Relaxed surfaces of SiHf15O32 (P-4m2)

Miller indices refer to the conventional cell with roughly a = 7.1 Å, c = 10.3 Å. A slab's termination, or an adsorbate's site, needn't be the most stable one. Unless it was free, the lattice is the bulk crystal's, which may come from another functional.

A (001) slab (15 Hf, 32 O and 1 Si atoms), relaxed in r2SCAN+rVV10 with the first 16 atoms held:
48
Lattice="7.1198 0 0 0 7.1198 0 0 0 24.8665" pbc="T T F"
Hf 1.776 1.795 11.158
Hf 5.344 1.795 11.158
Hf 1.776 5.325 11.158
Hf 5.344 5.325 11.158
O 0 2.126 12.08
O 0 4.993 12.08
O 3.56 1.491 12.235
O 3.56 5.629 12.235
O 1.932 3.56 12.618
O 5.187 3.56 12.618
O 1.42 0 12.821
O 5.7 0 12.821
Hf 0 3.56 13.628
Si 0 0 13.719
Hf 3.56 3.56 13.719
Hf 3.56 0 13.81
O 1.779 0 7.609
O 5.341 0 7.609
O 1.789 3.56 7.569
O 5.33 3.56 7.569
Hf 3.56 0 8.534
Hf 0 3.56 8.488
Hf 3.56 3.56 8.548
Hf 0 0 8.558
O 0 1.804 9.454
O 3.56 1.757 9.493
O 0 5.316 9.454
O 3.56 5.363 9.493
O 1.857 3.56 10.142
O 5.263 3.56 10.142
O 1.718 0 10.222
O 5.401 0 10.222
O 0 1.452 14.552
O 0 5.668 14.552
O 3.56 1.872 14.731
O 3.56 5.248 14.731
O 1.54 3.56 15.279
O 5.579 3.56 15.279
O 2.095 0 15.534
O 5.025 0 15.534
Hf 1.8 1.8 16.307
Hf 5.32 1.8 16.307
Hf 1.8 5.32 16.307
Hf 5.32 5.32 16.307
O 0 1.771 17.202
O 0 5.349 17.202
O 3.56 1.969 17.278
O 3.56 5.151 17.278

A (001) slab (15 Hf, 32 O and 1 Si atoms), relaxed in r2SCAN+rVV10 with the first 16 atoms held:
48
Lattice="7.1198 0 0 0 7.1198 0 0 0 24.8986" pbc="T T F"
Hf 1.795 1.776 11.163
Hf 5.325 1.776 11.163
Hf 1.795 5.344 11.163
Hf 5.325 5.344 11.163
O 0 1.785 12.149
O 0 5.335 12.149
O 3.56 1.777 12.249
O 3.56 5.342 12.249
O 1.771 0 12.741
O 5.349 0 12.741
O 1.792 3.56 12.664
O 5.327 3.56 12.664
Hf 0 0 13.742
Hf 0 3.56 13.71
Hf 3.56 3.56 13.742
Hf 3.56 0 13.774
O 1.738 3.56 7.55
O 5.382 3.56 7.55
O 1.54 0 7.836
O 5.58 0 7.836
Hf 3.56 3.56 8.354
Si 0 0 8.496
Hf 0 3.56 8.594
Hf 3.56 0 8.703
O 0 1.471 9.391
O 3.56 1.919 9.446
O 3.56 5.201 9.446
O 0 5.649 9.391
O 1.514 3.56 10.175
O 5.606 3.56 10.175
O 2.19 0 10.315
O 4.93 0 10.315
O 0 1.786 14.698
O 3.56 1.783 14.749
O 0 5.333 14.698
O 3.56 5.337 14.749
O 1.78 3.56 15.403
O 5.34 3.56 15.403
O 1.782 0 15.455
O 5.338 0 15.455
Hf 1.787 1.79 16.37
Hf 5.333 1.79 16.37
Hf 1.787 5.33 16.37
Hf 5.333 5.33 16.37
O 0 1.8 17.3
O 3.56 1.802 17.327
O 0 5.32 17.3
O 3.56 5.318 17.327

A (101) slab (30 Hf, 64 O and 2 Si atoms), relaxed in r2SCAN+rVV10 with the first 45 atoms held:
96
Lattice="7.1198 0 0 0 12.5059 0 0 0 25.6486" pbc="T T F"
O 1.777 0.972 10.483
O 5.342 0.972 10.483
O 0 11.011 10.519
O 3.56 4.442 10.718
O 0 4.52 10.781
O 3.56 10.522 10.953
Hf 3.56 2.2 11.334
Hf 1.795 5.336 11.335
Hf 5.325 5.336 11.335
Hf 3.56 8.378 11.282
Si 0 8.453 11.334
Hf 1.776 11.58 11.316
Hf 5.344 11.58 11.316
Hf 0 2.226 11.352
O 1.42 9.191 11.845
O 5.7 9.191 11.845
O 1.792 3.086 11.948
O 5.327 3.086 11.948
O 0 6.905 11.99
O 3.56 0.307 12.173
O 0 0.358 12.234
O 3.56 6.447 12.295
O 1.491 5.206 13.415
O 5.629 5.206 13.415
O 3.56 8.824 13.404
O 1.785 11.369 13.353
O 5.335 11.369 13.353
O 3.56 2.412 13.649
O 0 2.499 13.7
O 0 8.589 14.015
Hf 3.56 0.147 14.242
Hf 0 0.173 14.26
Hf 1.795 3.304 14.269
Hf 5.325 3.304 14.269
Hf 3.56 6.426 14.26
Hf 0 6.501 14.312
Hf 1.776 9.537 14.267
Hf 5.344 9.537 14.267
O 1.771 0.996 14.83
O 5.349 0.996 14.83
O 1.932 7.331 14.887
O 5.187 7.331 14.887
O 3.56 4.594 14.971
O 0 10.848 15.146
O 3.56 10.772 15.12
O 3.56 0.283 7.645
O 1.76 3.024 7.551
O 5.36 3.024 7.551
O 1.561 9.278 7.624
O 5.559 9.278 7.624
O 3.56 6.448 7.737
O 0 0.128 7.848
O 0 6.493 7.817
Hf 1.799 1.149 8.408
Hf 5.321 1.149 8.408
Hf 1.797 7.385 8.433
Hf 5.322 7.385 8.433
Hf 3.56 10.494 8.378
Hf 0 4.19 8.462
Hf 3.56 4.212 8.484
Hf 0 10.448 8.525
O 1.768 5.055 9.067
O 5.351 5.055 9.067
O 1.931 11.362 9.081
O 5.189 11.362 9.081
O 3.56 8.676 9.162
O 3.56 2.324 9.283
O 0 2.358 9.319
O 0 8.509 9.664
O 2.119 7.122 10.407
O 5.001 7.122 10.407
O 0 4.469 15.476
O 2.155 3.042 16.212
O 4.964 3.042 16.212
O 0 6.978 16.305
O 1.74 9.42 16.314
O 5.38 9.42 16.314
O 3.56 0.405 16.482
O 0 0.454 16.667
O 3.56 6.43 16.869
Hf 1.835 1.298 17.122
Hf 5.285 1.298 17.122
Hf 3.56 4.253 17.116
Hf 1.762 7.536 17.136
Hf 5.358 7.536 17.136
Si 0 4.403 17.183
Hf 0 10.59 17.209
Hf 3.56 10.598 17.19
O 1.428 5.191 17.631
O 5.692 5.191 17.631
O 0 2.813 17.701
O 1.808 11.532 17.848
O 5.312 11.532 17.848
O 3.56 8.702 17.97
O 0 8.68 18.109
O 3.56 2.378 18.183

A (201) slab (60 Hf, 128 O and 4 Si atoms), relaxed in r2SCAN+rVV10 with the first 68 atoms held:
192
Lattice="7.1198 0 0 0 21.7605 0 0 0 28.33" pbc="T T F"
O 3.56 5.713 11.844
Hf 3.56 12.213 12.049
Hf 0 1.394 12.07
Hf 3.56 1.363 12.06
Hf 0 12.244 12.06
O 0 16.717 12.106
O 3.56 8.301 12.272
O 0 19.346 12.269
O 1.792 2.383 12.413
O 5.327 2.383 12.413
O 1.771 13.19 12.387
O 5.349 13.19 12.387
O 3.56 18.992 12.818
O 0 8.239 12.923
Hf 1.776 9.219 12.912
Hf 5.344 9.219 12.912
Hf 1.776 20.109 12.884
Hf 5.344 20.109 12.884
O 2.126 15.553 13.206
O 4.993 15.553 13.206
O 1.491 4.819 13.256
O 5.629 4.819 13.256
O 3.56 10.638 13.401
O 0 10.718 13.405
O 3.56 21.527 13.377
O 0 21.592 13.423
Hf 3.56 6.221 13.742
Hf 3.56 17.016 13.712
Si 0 17.101 13.742
Hf 0 6.307 13.771
O 1.42 17.95 14.036
O 5.7 17.95 14.036
O 1.932 7.262 14.102
O 5.187 7.262 14.102
O 3.56 2.191 14.233
O 3.56 13.073 14.228
O 0 2.288 14.258
O 0 13.165 14.268
Hf 1.795 3.217 14.589
Hf 5.325 3.217 14.589
Hf 1.795 14.1 14.582
Hf 5.325 14.1 14.582
O 0 15.788 14.79
O 3.56 4.648 14.919
O 1.777 9.668 14.935
O 5.342 9.668 14.935
O 1.785 20.454 14.903
O 5.335 20.454 14.903
O 3.56 15.428 15.207
Hf 0 0.199 15.424
Hf 3.56 0.168 15.413
Hf 0 11.109 15.434
Hf 3.56 11.079 15.424
O 0 4.672 15.47
O 0 7.301 15.633
O 3.56 18.016 15.636
O 1.771 1.145 15.751
O 5.349 1.145 15.751
O 1.792 12.098 15.777
O 5.327 12.098 15.777
O 3.56 6.947 16.182
Hf 1.776 8.064 16.248
Hf 5.344 8.064 16.248
O 0 17.955 16.287
Hf 1.776 18.935 16.276
Hf 5.344 18.935 16.276
O 2.126 3.508 16.569
O 4.993 3.508 16.569
O 0 14.745 7.225
O 0 4.331 7.397
O 3.56 14.906 7.404
O 3.56 4.117 7.453
O 0 17.185 7.666
O 3.56 6.628 7.948
Hf 1.855 5.301 8.048
Hf 5.265 5.301 8.048
Hf 1.67 16.05 7.988
Hf 5.45 16.05 7.988
O 1.826 12.038 8.112
O 5.293 12.038 8.112
O 1.814 1.186 8.205
O 5.306 1.186 8.205
O 3.56 17.266 8.255
Hf 0 13.084 8.369
Hf 3.56 2.42 8.736
Hf 0 2.493 8.728
O 0 6.577 8.702
O 0 9.792 8.708
Hf 3.56 13.357 8.756
O 3.56 20.321 8.979
O 1.738 3.539 9.133
O 5.382 3.539 9.133
O 1.655 14.374 9.166
O 5.465 14.374 9.166
O 0 20.225 9.23
O 3.56 9.296 9.265
Hf 1.731 10.412 9.475
Hf 5.389 10.412 9.475
Hf 1.81 21.305 9.536
Hf 5.31 21.305 9.536
O 2.181 5.834 9.889
O 4.939 5.834 9.889
O 1.461 16.846 9.857
O 5.659 16.846 9.857
Hf 3.56 18.222 10.039
O 3.56 0.861 10.083
O 0 0.954 10.051
O 3.56 11.746 10.059
O 0 11.928 10.064
Si 0 7.285 10.226
Hf 3.56 7.399 10.159
Hf 0 18.387 10.439
O 1.4 8.196 10.469
O 5.72 8.196 10.469
O 1.919 19.253 10.677
O 5.201 19.253 10.677
O 3.56 3.312 10.82
O 3.56 14.221 10.79
O 0 3.396 10.906
O 0 14.365 11.194
Hf 1.775 15.259 11.242
Hf 5.345 15.259 11.242
Hf 1.801 4.384 11.262
Hf 5.319 4.384 11.262
O 0 6.05 11.401
O 1.733 10.69 11.501
O 5.387 10.69 11.501
O 3.56 16.773 11.486
O 1.761 21.697 11.555
O 5.359 21.697 11.555
O 1.519 14.569 16.648
O 5.601 14.569 16.648
O 3.56 9.493 16.759
O 0 9.557 16.822
O 3.56 20.376 16.781
O 0 20.474 16.796
Hf 3.56 4.994 17.019
Si 0 5.203 17.024
Hf 0 15.952 17.01
Hf 3.56 15.965 17.081
O 1.458 5.97 17.251
O 5.662 5.97 17.251
O 1.979 17.067 17.542
O 5.141 17.067 17.542
O 3.56 1.09 17.686
O 0 1.258 17.746
O 3.56 11.912 17.733
O 0 12.038 17.788
Hf 1.816 2.131 18.112
Hf 5.303 2.131 18.112
O 0 3.91 18.11
O 1.807 8.436 18.286
O 5.312 8.436 18.286
Hf 1.801 12.901 18.258
Hf 5.318 12.901 18.258
O 3.56 14.384 18.285
O 1.755 19.471 18.257
O 5.365 19.471 18.257
O 3.56 3.529 18.56
Hf 3.56 9.899 18.758
Hf 0 9.95 18.802
O 0 14.549 18.825
Hf 0 20.823 18.829
Hf 3.56 20.878 18.764
O 0 17 18.934
O 3.56 6.05 19.045
O 1.787 0.077 19.234
O 5.333 0.077 19.234
O 1.782 10.861 19.199
O 5.338 10.861 19.199
O 0 6.148 19.453
O 3.56 16.729 19.566
Hf 1.844 17.954 19.571
Hf 5.275 17.954 19.571
Hf 1.761 7.19 19.858
Hf 5.358 7.19 19.858
O 1.596 3.004 20.022
O 5.523 3.004 20.022
Si 0 15.687 20.014
Hf 0 4.247 20.119
O 2.123 13.448 20.129
O 4.997 13.448 20.129
O 3.56 19.191 20.087
O 0 19.19 20.165
Hf 3.56 4.428 20.302
O 3.56 8.356 20.3
O 0 8.464 20.292
Hf 3.56 14.753 20.268
O 1.409 16.053 20.734
O 5.711 16.053 20.734
O 1.918 5.429 20.994
O 5.202 5.429 20.994
